Relaxed point defects in LaIrSi3 (I4mm)

Each is one defect in a periodic cell, named by the atoms that it adds and removes. Nearby atoms may have rearranged, and its site needn't be the most stable one. Unless it was free, the lattice is the bulk crystal's, which may come from another functional.

Al in place of one Si atom (AlIr10La10Si29), relaxed in r2SCAN:
50
Lattice="-8.5772 4.2886 0 -4.2886 -8.5772 0 -8.5772 -4.2886 9.8658" pbc="T T T"
La -8.572 0.002 0
Si -6.422 -6.433 0.817
Si -10.723 -2.146 0.816
Si -6.431 -2.152 0.858
Si -2.138 -2.146 0.851
Si -6.421 2.149 0.857
Si -8.553 -6.423 2.326
Si -8.595 -2.149 2.326
Si -4.275 -2.12 2.33
Si -10.75 -0.027 2.35
Si -6.428 0.004 2.344
Si -8.575 2.127 2.334
Si -6.394 -8.534 2.35
Si -6.402 -4.318 2.351
Si -10.741 -4.242 2.351
Al -12.863 -2.14 2.375
Ir -8.559 -8.559 3.39
Ir -12.857 -4.353 3.446
Ir -8.571 -4.286 3.388
Ir -8.585 -0.013 3.39
Ir -12.865 0.072 3.445
La -15.005 -6.429 4.936
La -10.71 -6.434 4.926
La -6.433 -2.136 4.924
La -15.009 -2.139 4.957
La -10.71 -2.143 4.953
Si -12.861 -8.573 5.774
Si -8.568 -8.58 5.773
Si -12.858 -4.294 5.805
Si -8.572 -4.29 5.773
Si -12.862 0.003 5.804
Si -15.008 -8.569 7.277
Si -10.714 -8.571 7.263
Si -17.143 -6.416 7.268
Si -12.861 -6.436 7.273
Si -8.574 -6.435 7.272
Si -15.013 -4.286 7.285
Si -10.712 -4.293 7.274
Si -12.867 -2.139 7.277
Si -8.57 -2.137 7.268
Si -15.015 0.001 7.275
Ir -19.288 -6.427 8.311
Ir -15.005 -6.428 8.337
Ir -10.715 -6.434 8.331
Ir -15.01 -2.143 8.338
Ir -10.718 -2.143 8.315
La -12.86 -8.563 9.85
La -17.153 -8.573 9.863
La -12.863 -4.289 9.862
La -8.574 -4.299 9.852
